Relaxed structures from a DFT study of these cases:
- trimethylgallium adsorbed on a full inhibitor layer of aniline (bound by aniline + OH* → C6H6N* + H2O; 4.5 per nm²) on amorphous Al2O3 with 7.2 OH per nm²
- the reaction O-H* + GaMe3 → O-GaMe2* + CH4 (GaMe3 = trimethylgallium) at a full inhibitor layer of aniline (bound by aniline + OH* → C6H6N* + H2O; 4.5 per nm²) on amorphous Al2O3 with 7.2 OH per nm²
- the reaction [C6H6N]* + GaMe3 → Me* + [C6H6N]GaMe2 (GaMe3 = trimethylgallium) at a full inhibitor layer of aniline (bound by aniline + OH* → C6H6N* + H2O; 4.5 per nm²) on amorphous Al2O3 with 7.2 OH per nm²
- trimethylgallium adsorbed on a full inhibitor layer of aniline (bound by aniline + OH* → C6H6N* + H2O; 4.5 per nm²), less one molecule per cell, on amorphous Al2O3 with 7.2 OH per nm²
- the reaction O-H* + GaMe3 → O-GaMe2* + CH4 (GaMe3 = trimethylgallium) at a full inhibitor layer of aniline (bound by aniline + OH* → C6H6N* + H2O; 4.5 per nm²), less one molecule per cell, on amorphous Al2O3 with 7.2 OH per nm²
- the reaction [C6H6N]* + GaMe3 → Me* + [C6H6N]GaMe2 (GaMe3 = trimethylgallium) at a full inhibitor layer of aniline (bound by aniline + OH* → C6H6N* + H2O; 4.5 per nm²), less one molecule per cell, on amorphous Al2O3 with 7.2 OH per nm²

They can include metastable forms and reference structures, such as a clean host or a free molecule. Learned potentials proposed many of the starting structures, and made any amorphous part.

A slab (Al36C33GaH48N5O56), relaxed in r2SCAN+rVV10 with the first 52 atoms held:
179
Lattice="10.3634 0 0 -0.0736 10.699 0 0 0 32.5" pbc="T T F"
H 0.559 4.656 6
H 9.607 0.713 6.199
H 5.632 10.403 6.731
O 0.467 5.129 6.829
O 9.748 10.666 6.761
H 9.216 6.821 7.071
O 5.081 10.394 7.52
H 5.85 3.325 7.611
H 1.074 0.032 7.696
O 8.667 6.339 7.703
O 9.895 2.857 7.856
O 7.309 9.059 7.923
O 7.394 1.112 8.008
O 5.21 2.731 8.013
O 2.407 3.369 8.13
Al 9.449 4.684 8.081
Al 1.776 5.05 8.104
O 2.843 6.349 8.106
Al 8.641 10.293 8.097
O 1.708 0.529 8.281
Al 1.059 2.227 8.485
Al 5.694 1.061 8.626
O 7.882 4.029 8.639
O 9.609 8.793 8.656
Al 8.473 2.212 8.85
Al 5.698 9.097 8.78
Al 8.071 7.672 8.858
O 3.776 9.044 9.201
Al 3.864 3.176 9.336
O 0.419 4.942 9.326
O 9.387 0.712 9.424
Al 3.141 7.388 9.432
O 4.031 1.361 9.509
O 6.329 7.542 9.528
Al 2.936 10.63 9.5
O 5.972 10.427 9.972
Al 6.879 4.149 10.114
O 0.801 2.328 10.245
O 5.134 4.168 10.174
Al 10.305 8.272 10.16
O 1.593 7.613 10.329
O 9.011 7.104 10.36
O 7.605 2.534 10.503
O 2.728 4.054 10.619
Al 0.226 0.58 10.739
O 4.096 6.629 10.674
Al 0.954 4.024 10.781
O 1.936 10.629 10.955
O 7.274 5.504 11.122
Al 5.875 6.843 11.183
O 9.971 9.604 11.252
Al 4.009 4.947 11.604
Al 5.868 10.111 11.639
Al 8.894 5.932 11.711
O 10.071 4.554 11.956
Al 7.998 1.806 12.089
Al 1.994 7.285 12.083
O 9.721 1.313 12.206
O 6.368 8.458 12.214
O 4.381 10.557 12.507
O 6.873 0.53 12.593
O 2.492 5.662 12.566
O 5.243 5.955 12.613
O 0.287 7.431 12.668
Al 2.542 10.398 12.685
O 4.468 3.585 12.787
Al 10.096 9.127 12.903
O 7.571 3.113 13.148
O 2.745 8.546 13.071
O 2.313 1.421 13.328
O 8.636 5.929 13.516
O 0.873 10.241 13.532
Al 0.358 1.224 13.725
Al 3.511 2.54 13.813
Al 5.989 3.377 13.751
Al 9.737 4.35 13.826
Al 7.093 8.553 13.901
Al 5.403 0.237 14.029
O 8.84 8.58 13.977
Al 2.283 5.408 14.297
Al 5.16 6.177 14.31
O 0.262 2.892 14.358
O 5.088 1.92 14.493
O 0.583 5.521 14.54
Al 9.969 7.039 14.476
H 1.649 3.362 14.848
O 2.611 3.733 14.801
O 6.508 7.171 14.791
O 6.672 10.036 14.85
O 6.029 4.729 14.911
O 3.518 6.58 14.868
O 3.99 9.918 14.918
O 9.393 0.889 14.967
Al 2.881 8.339 14.951
Al 7.652 5.604 15.093
O 1.029 8.046 15.175
O 8.66 4.132 15.306
Al 8.1 0.056 15.821
Al 9.309 2.547 15.811
H 4.093 9.918 15.89
H 6.774 2.136 16.035
H 2.01 1.472 16.103
N 8.868 6.728 16.083
H 0.944 8.092 16.139
H 8.473 7.647 16.312
N 7.542 1.737 16.571
N 2.989 8.584 16.853
H 1.03 6.181 17.03
H 4.789 6.595 17.002
N 8.74 9.609 17.04
H 9.751 9.682 17.092
H 4.003 0.584 17.244
C 2.039 1.443 17.189
H 2.466 9.4 17.168
N 10.295 2.666 17.34
C 9.265 6.16 17.353
H 5.369 2.984 17.509
H 6.163 9.27 17.59
C 0.226 5.961 17.72
C 3.153 0.916 17.831
C 0.987 2.022 17.929
C 7.207 1.956 17.949
C 4.245 6.778 17.92
H 9.779 3.178 18.05
H 7.217 5.997 17.98
C 3.297 7.814 17.963
C 6.037 2.632 18.291
C 8.254 5.815 18.252
C 8.21 9.23 18.273
C 6.825 9.114 18.441
H 8.953 0.971 18.722
C 8.045 1.501 18.969
H 5.305 5.261 18.976
C 0.535 5.443 18.973
C 4.548 6.031 19.047
C 3.237 0.853 19.217
H 1.572 5.28 19.236
C 2.683 8.063 19.207
C 1.089 1.949 19.337
H 1.954 8.864 19.278
H 10.115 9.062 19.255
C 9.038 8.983 19.375
C 8.557 5.304 19.503
C 5.702 2.825 19.627
H 4.115 0.443 19.698
C 6.291 8.802 19.682
H 5.216 8.729 19.791
H 0.285 2.369 19.93
H 4.765 3.31 19.871
C 9.888 5.123 19.87
C 2.18 1.37 19.96
H 7.757 5.047 20.186
C 7.712 1.709 20.298
C 3.919 6.274 20.263
C 2.981 7.301 20.325
C 6.539 2.373 20.638
C 8.499 8.656 20.607
H 10.134 4.723 20.847
C 7.119 8.571 20.774
H 2.211 1.332 21.044
H 8.369 1.325 21.07
H 4.158 5.685 21.14
H 2.431 7.477 21.243
H 9.163 8.473 21.444
H 1.171 9.714 21.597
H 6.269 2.515 21.677
H 6.695 8.325 21.739
H 5.247 10.513 21.742
H 4.162 0.989 22.37
C 4.659 0.042 22.581
C 1.396 9.53 22.651
Ga 3.33 9.273 22.914
H 0.816 8.667 22.984
H 1.049 10.409 23.201
H 4.95 7.304 23.274
H 5.304 0.176 23.455
H 3.291 6.787 23.624
C 4.001 7.61 23.717
H 4.182 7.773 24.784

A slab (Al36C33GaH48N5O56), relaxed in r2SCAN+rVV10 with the first 52 atoms held:
179
Lattice="10.3634 0 0 -0.0736 10.699 0 0 0 32.5" pbc="T T F"
H 0.559 4.656 6
H 9.607 0.713 6.199
H 5.632 10.403 6.731
O 0.467 5.129 6.829
O 9.748 10.666 6.761
H 9.216 6.821 7.071
O 5.081 10.394 7.52
H 5.85 3.325 7.611
H 1.074 0.032 7.696
O 8.667 6.339 7.703
O 9.895 2.857 7.856
O 7.309 9.059 7.923
O 7.394 1.112 8.008
O 5.21 2.731 8.013
O 2.407 3.369 8.13
Al 9.449 4.684 8.081
Al 1.776 5.05 8.104
O 2.843 6.349 8.106
Al 8.641 10.293 8.097
O 1.708 0.529 8.281
Al 1.059 2.227 8.485
Al 5.694 1.061 8.626
O 7.882 4.029 8.639
O 9.609 8.793 8.656
Al 8.473 2.212 8.85
Al 5.698 9.097 8.78
Al 8.071 7.672 8.858
O 3.776 9.044 9.201
Al 3.864 3.176 9.336
O 0.419 4.942 9.326
O 9.387 0.712 9.424
Al 3.141 7.388 9.432
O 4.031 1.361 9.509
O 6.329 7.542 9.528
Al 2.936 10.63 9.5
O 5.972 10.427 9.972
Al 6.879 4.149 10.114
O 0.801 2.328 10.245
O 5.134 4.168 10.174
Al 10.305 8.272 10.16
O 1.593 7.613 10.329
O 9.011 7.104 10.36
O 7.605 2.534 10.503
O 2.728 4.054 10.619
Al 0.226 0.58 10.739
O 4.096 6.629 10.674
Al 0.954 4.024 10.781
O 1.936 10.629 10.955
O 7.274 5.504 11.122
Al 5.875 6.843 11.183
O 9.971 9.604 11.252
Al 4.009 4.947 11.604
Al 5.867 10.11 11.639
Al 8.895 5.933 11.712
O 10.071 4.553 11.956
Al 7.997 1.804 12.089
Al 1.991 7.284 12.082
O 9.721 1.313 12.207
O 6.368 8.457 12.215
O 4.381 10.554 12.509
O 6.874 0.527 12.594
O 2.491 5.662 12.566
O 5.244 5.954 12.613
O 0.284 7.427 12.664
Al 2.541 10.395 12.685
O 4.469 3.584 12.786
Al 10.096 9.124 12.903
O 7.571 3.109 13.149
O 2.742 8.544 13.07
O 2.315 1.419 13.329
O 8.634 5.927 13.517
O 0.872 10.24 13.531
Al 0.359 1.224 13.725
Al 5.989 3.376 13.749
Al 3.512 2.539 13.812
Al 9.737 4.349 13.826
Al 7.093 8.552 13.902
Al 5.403 0.234 14.031
O 8.84 8.579 13.978
Al 2.281 5.407 14.297
Al 5.159 6.176 14.31
O 0.265 2.892 14.358
O 5.089 1.918 14.494
O 0.582 5.52 14.541
Al 9.965 7.036 14.478
H 1.649 3.361 14.843
O 2.612 3.732 14.799
O 6.508 7.169 14.793
O 6.028 4.727 14.911
O 3.517 6.579 14.866
O 3.993 9.909 14.921
O 6.673 10.035 14.852
O 9.398 0.89 14.967
Al 2.876 8.335 14.952
Al 7.65 5.602 15.094
O 1.023 8.046 15.168
O 8.66 4.129 15.306
Al 8.106 0.053 15.82
Al 9.312 2.547 15.814
H 4.093 9.909 15.893
H 6.779 2.136 16.031
H 1.993 1.484 16.075
N 8.867 6.72 16.087
H 0.944 8.108 16.131
H 8.472 7.637 16.322
N 7.545 1.736 16.569
N 2.966 8.58 16.852
H 1.045 6.237 17.018
H 4.68 6.508 17.006
N 8.752 9.613 17.041
H 9.764 9.681 17.089
H 4.011 0.61 17.177
C 2.04 1.453 17.16
H 2.468 9.414 17.16
N 10.292 2.661 17.346
C 9.282 6.15 17.352
H 5.384 3.005 17.511
H 6.176 9.308 17.587
C 0.251 5.99 17.711
C 3.169 0.933 17.781
C 0.998 2.025 17.92
C 7.209 1.952 17.945
C 4.183 6.754 17.935
H 7.242 5.917 17.99
C 3.28 7.828 17.975
H 9.784 3.174 18.06
C 6.045 2.635 18.291
C 8.287 5.769 18.255
C 8.22 9.22 18.268
C 6.834 9.124 18.435
H 8.948 0.952 18.713
C 8.041 1.48 18.962
H 5.225 5.24 19.011
C 0.585 5.485 18.964
C 4.499 6.039 19.08
C 3.277 0.866 19.163
H 1.629 5.364 19.223
C 2.72 8.143 19.23
H 10.124 8.983 19.243
C 1.125 1.95 19.326
H 2.038 8.984 19.297
C 9.045 8.937 19.365
C 8.616 5.265 19.503
H 4.161 0.451 19.628
C 5.702 2.812 19.628
C 6.293 8.801 19.669
H 5.218 8.746 19.778
C 2.232 1.378 19.927
H 0.334 2.373 19.936
H 4.769 3.303 19.874
C 9.954 5.132 19.866
H 7.828 4.981 20.19
C 7.694 1.666 20.289
C 3.929 6.355 20.308
C 3.041 7.425 20.371
C 6.523 2.328 20.637
C 8.497 8.593 20.59
H 10.22 4.745 20.842
C 7.116 8.532 20.755
H 2.286 1.339 21.009
H 8.341 1.265 21.06
H 4.19 5.795 21.198
H 2.587 7.708 21.314
H 9.156 8.364 21.42
H 1.018 9.734 21.478
H 6.249 2.453 21.678
H 6.686 8.266 21.713
H 9.636 2.897 22.384
H 1.03 2.68 22.478
C 1.035 9.856 22.565
H 2.044 10.179 22.832
C 0.08 2.413 22.94
H 7.61 10.445 22.927
H 0.844 8.882 23.017
Ga 10.112 0.478 23.069
C 8.296 10.603 23.764
H 0.06 2.837 23.948
H 8.365 9.658 24.305
H 7.925 0.656 24.419

A slab (Al36C33GaH48N5O56), relaxed in r2SCAN+rVV10 with the first 52 atoms held:
179
Lattice="10.3634 0 0 -0.0736 10.699 0 0 0 32.5" pbc="T T F"
H 0.559 4.656 6
H 9.607 0.713 6.199
H 5.632 10.403 6.731
O 0.467 5.129 6.829
O 9.748 10.666 6.761
H 9.216 6.821 7.071
O 5.081 10.394 7.52
H 5.85 3.325 7.611
H 1.074 0.032 7.696
O 8.667 6.339 7.703
O 9.895 2.857 7.856
O 7.309 9.059 7.923
O 7.394 1.112 8.008
O 5.21 2.731 8.013
O 2.407 3.369 8.13
Al 9.449 4.684 8.081
Al 1.776 5.05 8.104
O 2.843 6.349 8.106
Al 8.641 10.293 8.097
O 1.708 0.529 8.281
Al 1.059 2.227 8.485
Al 5.694 1.061 8.626
O 7.882 4.029 8.639
O 9.609 8.793 8.656
Al 8.473 2.212 8.85
Al 5.698 9.097 8.78
Al 8.071 7.672 8.858
O 3.776 9.044 9.201
Al 3.864 3.176 9.336
O 0.419 4.942 9.326
O 9.387 0.712 9.424
Al 3.141 7.388 9.432
O 4.031 1.361 9.509
O 6.329 7.542 9.528
Al 2.936 10.63 9.5
O 5.972 10.427 9.972
Al 6.879 4.149 10.114
O 0.801 2.328 10.245
O 5.134 4.168 10.174
Al 10.305 8.272 10.16
O 1.593 7.613 10.329
O 9.011 7.104 10.36
O 7.605 2.534 10.503
O 2.728 4.054 10.619
Al 0.226 0.58 10.739
O 4.096 6.629 10.674
Al 0.954 4.024 10.781
O 1.936 10.629 10.955
O 7.274 5.504 11.122
Al 5.875 6.843 11.183
O 9.971 9.604 11.252
Al 4.009 4.947 11.604
Al 5.867 10.112 11.64
Al 8.894 5.933 11.711
O 10.071 4.553 11.954
Al 7.998 1.805 12.089
Al 1.993 7.285 12.082
O 9.72 1.313 12.205
O 6.369 8.461 12.219
O 4.38 10.558 12.509
O 6.871 0.53 12.596
O 2.491 5.663 12.565
O 5.244 5.956 12.612
O 0.285 7.427 12.664
Al 2.542 10.397 12.681
O 4.473 3.583 12.785
Al 10.098 9.125 12.903
O 7.574 3.112 13.148
O 2.741 8.547 13.068
O 2.314 1.421 13.326
O 8.634 5.926 13.516
O 0.873 10.242 13.53
Al 0.361 1.225 13.722
Al 3.514 2.54 13.81
Al 5.991 3.374 13.753
Al 9.734 4.348 13.821
Al 7.096 8.556 13.907
Al 5.411 0.235 14.029
O 8.843 8.578 13.978
Al 2.28 5.411 14.295
Al 5.163 6.179 14.308
O 0.265 2.893 14.354
O 5.089 1.917 14.495
O 0.581 5.519 14.538
Al 9.968 7.037 14.475
O 2.618 3.738 14.794
O 6.511 7.171 14.793
H 1.66 3.368 14.851
O 6.029 4.728 14.91
O 3.52 6.58 14.862
O 4.015 9.888 14.918
O 6.683 10.042 14.859
O 9.397 0.893 14.967
Al 2.88 8.335 14.951
Al 7.652 5.6 15.094
O 1.027 8.044 15.166
O 8.661 4.127 15.306
Al 8.108 0.066 15.829
Al 9.33 2.551 15.812
H 4.129 9.886 15.888
H 2.021 1.512 15.991
H 6.788 2.16 16.098
N 8.87 6.718 16.086
H 0.947 8.111 16.129
H 8.468 7.628 16.328
N 7.564 1.741 16.605
N 2.972 8.577 16.857
H 4.089 0.685 17.023
H 1.044 6.235 17.023
H 4.563 6.406 17.012
C 2.099 1.472 17.072
N 8.761 9.635 17.058
H 9.772 9.705 17.108
H 2.512 9.433 17.163
N 10.34 2.645 17.328
C 9.281 6.13 17.344
H 5.433 2.988 17.634
H 6.18 9.354 17.605
C 3.254 0.968 17.656
C 0.249 5.968 17.706
C 1.065 2.01 17.865
C 4.093 6.691 17.943
C 7.277 1.942 17.997
H 7.238 5.872 17.968
C 3.248 7.812 17.981
H 9.838 3.131 18.065
C 8.283 5.725 18.233
C 8.23 9.193 18.263
C 6.127 2.625 18.388
C 6.842 9.094 18.429
H 9.039 0.933 18.7
C 0.579 5.439 18.948
C 3.393 0.87 19.033
C 8.144 1.466 18.983
H 5.067 5.136 19.02
C 4.38 5.969 19.091
H 1.623 5.314 19.209
C 2.705 8.158 19.235
H 10.136 8.914 19.223
C 1.224 1.905 19.266
C 9.059 8.845 19.34
H 2.065 9.033 19.303
H 4.293 0.459 19.469
C 8.609 5.198 19.472
C 6.305 8.652 19.626
C 5.84 2.806 19.737
H 5.232 8.579 19.732
C 2.352 1.335 19.832
C 9.945 5.061 19.837
H 0.437 2.295 19.9
H 4.915 3.291 20.022
H 7.82 4.894 20.148
C 7.861 1.665 20.325
C 3.835 6.32 20.321
C 2.992 7.427 20.377
C 8.518 8.381 20.526
C 6.708 2.337 20.713
C 7.136 8.272 20.676
H 10.206 4.653 20.807
H 2.433 1.262 20.912
H 8.543 1.273 21.07
H 4.069 5.752 21.214
H 2.549 7.726 21.321
H 9.179 8.08 21.331
H 6.714 7.807 21.561
H 4.953 0.552 21.692
H 6.481 2.478 21.762
H 4.05 9.685 21.764
C 4.62 10.416 22.341
H 8.661 10.264 22.937
H 4.037 0.094 23.133
Ga 6.201 9.604 23.171
H 7.797 0.992 23.387
H 5.262 7.212 23.5
C 7.838 10.621 23.56
C 5.996 7.834 24.016
H 6.939 7.286 24.077
H 8.133 10.469 24.601
H 5.639 7.976 25.041

A slab (Al36C33GaH48N5O56), relaxed in r2SCAN+rVV10 with the first 52 atoms held:
179
Lattice="10.3634 0 0 -0.0736 10.699 0 0 0 32.5" pbc="T T F"
H 0.559 4.656 6
H 9.607 0.713 6.199
H 5.632 10.403 6.731
O 0.467 5.129 6.829
O 9.748 10.666 6.761
H 9.216 6.821 7.071
O 5.081 10.394 7.52
H 5.85 3.325 7.611
H 1.074 0.032 7.696
O 8.667 6.339 7.703
O 9.895 2.857 7.856
O 7.309 9.059 7.923
O 7.394 1.112 8.008
O 5.21 2.731 8.013
O 2.407 3.369 8.13
Al 9.449 4.684 8.081
Al 1.776 5.05 8.104
O 2.843 6.349 8.106
Al 8.641 10.293 8.097
O 1.708 0.529 8.281
Al 1.059 2.227 8.485
Al 5.694 1.061 8.626
O 7.882 4.029 8.639
O 9.609 8.793 8.656
Al 8.473 2.212 8.85
Al 5.698 9.097 8.78
Al 8.071 7.672 8.858
O 3.776 9.044 9.201
Al 3.864 3.176 9.336
O 0.419 4.942 9.326
O 9.387 0.712 9.424
Al 3.141 7.388 9.432
O 4.031 1.361 9.509
O 6.329 7.542 9.528
Al 2.936 10.63 9.5
O 5.972 10.427 9.972
Al 6.879 4.149 10.114
O 0.801 2.328 10.245
O 5.134 4.168 10.174
Al 10.305 8.272 10.16
O 1.593 7.613 10.329
O 9.011 7.104 10.36
O 7.605 2.534 10.503
O 2.728 4.054 10.619
Al 0.226 0.58 10.739
O 4.096 6.629 10.674
Al 0.954 4.024 10.781
O 1.936 10.629 10.955
O 7.274 5.504 11.122
Al 5.875 6.843 11.183
O 9.971 9.604 11.252
Al 4.009 4.947 11.604
Al 8.893 5.939 11.71
Al 5.938 10.121 11.669
O 10.082 4.575 11.966
Al 8.056 1.769 12.059
Al 1.968 7.296 12.104
O 9.805 1.355 12.21
O 6.344 8.402 12.193
O 7.237 0.309 12.434
O 2.486 5.679 12.579
O 5.235 5.92 12.608
O 4.446 10.517 12.617
O 4.484 3.503 12.73
O 0.246 7.442 12.676
Al 2.551 10.363 12.687
Al 9.982 9.118 12.871
O 2.723 8.557 13.099
O 7.542 3.018 13.159
O 2.303 1.34 13.349
O 8.647 5.928 13.525
O 0.752 10.197 13.623
Al 5.96 3.294 13.73
Al 0.325 1.223 13.758
Al 3.474 2.536 13.799
Al 9.766 4.411 13.829
Al 7.051 8.544 13.852
O 8.802 8.581 14.031
O 0.378 2.959 14.247
Al 5.104 0.073 14.302
Al 2.315 5.362 14.311
Al 5.147 6.129 14.298
O 5.033 1.845 14.52
H 1.316 3.264 14.56
O 0.612 5.571 14.603
Al 9.996 7.077 14.554
O 2.689 3.748 14.759
O 6.489 7.147 14.763
H 0.827 9.102 14.818
O 6.588 10.015 14.792
O 6.037 4.682 14.885
O 3.53 6.571 14.901
O 9.244 1.046 14.961
Al 7.634 5.604 15.05
Al 2.883 8.281 15.062
O 1.017 8.202 15.199
O 3.797 9.858 15.2
O 8.677 4.117 15.276
Al 8.018 0.006 15.79
H 1.695 0.19 15.781
H 6.52 1.947 15.928
H 1.195 1.897 15.971
Al 8.959 2.546 15.994
N 8.825 6.692 16.102
H 2.882 1.447 16.19
C 1.854 1.12 16.318
H 8.482 7.638 16.307
N 7.266 1.648 16.56
H 9.917 9.926 16.574
H 6.164 8.532 16.895
N 8.991 9.665 16.908
H 1.427 4.002 16.983
H 4.931 6.54 17.12
N 2.871 8.298 17.093
H 5.399 3.445 17.259
H 1.932 8.597 17.349
Ga 4.011 9.947 17.259
H 1.649 1.006 17.37
C 9.17 6.147 17.396
H 7.362 4.982 17.519
C 5.826 9.351 17.524
H 6.521 10.181 17.483
N 9.747 2.388 17.617
H 0.672 7.158 17.576
C 6.774 1.909 17.887
C 1.389 3.696 18.023
C 8.255 5.322 18.043
C 5.813 2.894 18.101
C 10.308 6.544 18.086
C 4.53 6.776 18.098
H 9.149 1.781 18.163
C 3.405 7.592 18.208
C 9.133 9.415 18.29
H 3.477 1.483 18.487
C 0.354 2.862 18.461
H 7.516 8.015 18.496
H 0.493 10.669 18.476
H 3.084 4.855 18.556
H 5.832 9.038 18.566
C 3.499 0.423 18.718
H 7.975 0.41 18.861
C 2.327 4.172 18.918
C 7.259 1.207 18.991
C 8.266 8.587 19.014
C 10.18 10.011 19.004
H 2.528 0.142 19.122
H 6.087 5.758 19.142
C 5.185 6.339 19.241
C 5.383 3.169 19.391
C 8.436 4.945 19.365
C 0.111 6.197 19.42
H 4.247 0.263 19.499
H 4.639 3.928 19.54
C 2.916 7.884 19.487
H 2.041 8.516 19.58
C 0.337 2.497 19.821
H 7.719 4.284 19.839
H 0.986 6.53 19.955
C 9.535 5.413 20.067
H 9.896 1.864 20.178
C 6.824 1.487 20.278
C 2.291 3.822 20.265
C 8.377 8.456 20.387
C -0.046 9.847 20.377
C 5.88 2.479 20.487
C 4.709 6.65 20.507
C 3.552 7.411 20.623
C 1.293 2.963 20.705
H 7.674 7.813 20.905
H 0.768 10.35 20.888
H 3.024 4.217 20.958
H 7.226 0.909 21.102
H 9.677 5.139 21.104
C 9.398 9.089 21.089
H 5.233 6.298 21.388
H 5.517 2.706 21.483
H 3.148 7.657 21.599
H 1.24 2.675 21.75
H 9.487 8.975 22.163

A slab (Al36C32GaH44N5O56), relaxed in r2SCAN+rVV10 with the first 52 atoms held:
174
Lattice="10.3634 0 0 -0.0736 10.699 0 0 0 32.5" pbc="T T F"
H 0.559 4.656 6
H 9.607 0.713 6.199
H 5.632 10.403 6.731
O 0.467 5.129 6.829
O 9.748 10.666 6.761
H 9.216 6.821 7.071
O 5.081 10.394 7.52
H 5.85 3.325 7.611
H 1.074 0.032 7.696
O 8.667 6.339 7.703
O 9.895 2.857 7.856
O 7.309 9.059 7.923
O 7.394 1.112 8.008
O 5.21 2.731 8.013
O 2.407 3.369 8.13
Al 9.449 4.684 8.081
Al 1.776 5.05 8.104
O 2.843 6.349 8.106
Al 8.641 10.293 8.097
O 1.708 0.529 8.281
Al 1.059 2.227 8.485
Al 5.694 1.061 8.626
O 7.882 4.029 8.639
O 9.609 8.793 8.656
Al 8.473 2.212 8.85
Al 5.698 9.097 8.78
Al 8.071 7.672 8.858
O 3.776 9.044 9.201
Al 3.864 3.176 9.336
O 0.419 4.942 9.326
O 9.387 0.712 9.424
Al 3.141 7.388 9.432
O 4.031 1.361 9.509
O 6.329 7.542 9.528
Al 2.936 10.63 9.5
O 5.972 10.427 9.972
Al 6.879 4.149 10.114
O 0.801 2.328 10.245
O 5.134 4.168 10.174
Al 10.305 8.272 10.16
O 1.593 7.613 10.329
O 9.011 7.104 10.36
O 7.605 2.534 10.503
O 2.728 4.054 10.619
Al 0.226 0.58 10.739
O 4.096 6.629 10.674
Al 0.954 4.024 10.781
O 1.936 10.629 10.955
O 7.274 5.504 11.122
Al 5.875 6.843 11.183
O 9.971 9.604 11.252
Al 4.009 4.947 11.604
Al 8.899 5.947 11.72
Al 5.935 10.12 11.657
O 10.083 4.556 11.984
Al 8.049 1.78 12.066
Al 1.948 7.263 12.087
O 9.803 1.364 12.217
O 6.347 8.412 12.199
O 7.178 0.351 12.468
O 2.474 5.655 12.58
O 5.232 5.924 12.607
O 0.218 7.411 12.645
O 4.429 10.534 12.552
O 4.458 3.519 12.743
Al 2.551 10.354 12.7
Al 9.995 9.099 12.87
O 2.702 8.527 13.057
O 7.545 3.037 13.16
O 2.278 1.35 13.375
O 8.636 5.927 13.533
O 0.77 10.184 13.61
Al 5.952 3.306 13.717
Al 0.338 1.205 13.758
Al 3.46 2.54 13.821
Al 9.759 4.403 13.842
Al 7.043 8.547 13.87
O 8.798 8.58 14.021
Al 5.13 0.097 14.221
Al 2.301 5.346 14.317
Al 5.134 6.135 14.299
O 0.337 2.918 14.403
O 5.033 1.851 14.493
O 0.601 5.567 14.602
Al 9.962 7.063 14.555
H 1.289 3.229 14.707
O 2.655 3.73 14.793
O 6.467 7.154 14.77
H 0.79 9.106 14.843
O 6.569 10.017 14.813
O 6.024 4.685 14.876
O 3.508 6.569 14.89
O 9.283 0.982 14.951
Al 2.856 8.284 14.987
O 3.756 9.868 15.006
Al 7.618 5.598 15.062
O 0.979 8.187 15.166
O 8.68 4.135 15.286
Al 7.99 0.058 15.787
H 6.677 2.067 15.83
Al 9.128 2.558 15.927
N 8.781 6.721 16.105
H 8.419 7.667 16.274
N 7.374 1.754 16.505
H 1.544 0.843 16.621
H 9.8 9.772 16.612
H 2.914 1.957 16.691
H 5.209 3.236 16.924
N 8.844 9.666 16.946
N 2.807 8.444 17.008
Ga 3.668 10.279 16.958
C 2.498 1.041 17.116
H 1.332 4.346 17.113
H 4.9 6.72 17.068
H 1.826 8.605 17.215
H 5.767 8.971 17.155
C 9.062 6.229 17.436
N 9.987 2.335 17.506
H 7.35 4.91 17.459
H 6.142 10.656 17.561
H 0.434 7.425 17.741
C 5.412 9.867 17.66
C 6.797 2.065 17.782
C 5.635 2.832 17.837
H 9.594 1.501 17.927
C 8.175 5.335 18.029
C 4.477 6.946 18.039
C 1.275 3.997 18.138
C 3.363 7.777 18.135
H 2.282 1.273 18.16
C 10.093 6.748 18.205
C 8.917 9.493 18.342
C 0.391 2.962 18.459
H 7.106 8.357 18.536
H 0.461 10.473 18.521
H 5.335 9.655 18.727
H 2.713 5.392 18.847
H 8.173 0.902 18.967
C 7.314 1.554 18.972
C 4.998 3.054 19.049
H 4.078 3.617 19.062
C 2.058 4.578 19.119
H 5.94 5.803 19.096
C 7.919 8.83 19.063
C 10.025 9.968 19.056
C 5.069 6.434 19.186
C 8.294 4.99 19.368
C 2.849 8.059 19.405
H 1.985 8.71 19.489
C 10.191 6.439 19.553
C 0.343 2.538 19.802
H 7.599 4.28 19.801
H 10.009 1.758 20.079
C 9.289 5.567 20.141
H 0.62 6.874 20.144
C 6.679 1.787 20.183
C 5.51 2.536 20.231
C 2.022 4.138 20.439
C 4.558 6.722 20.444
C 7.98 8.732 20.442
C 10.098 9.843 20.439
C 3.434 7.534 20.546
C 1.155 3.104 20.77
H 7.184 8.213 20.963
H 0.6 10.24 20.96
H 7.099 1.353 21.084
C 9.063 9.25 21.148
H 4.992 2.705 21.167
H 2.654 4.601 21.186
H 9.381 5.315 21.19
H 5.027 6.309 21.329
H 3.012 7.768 21.517
H 1.091 2.747 21.792
H 9.111 9.165 22.227
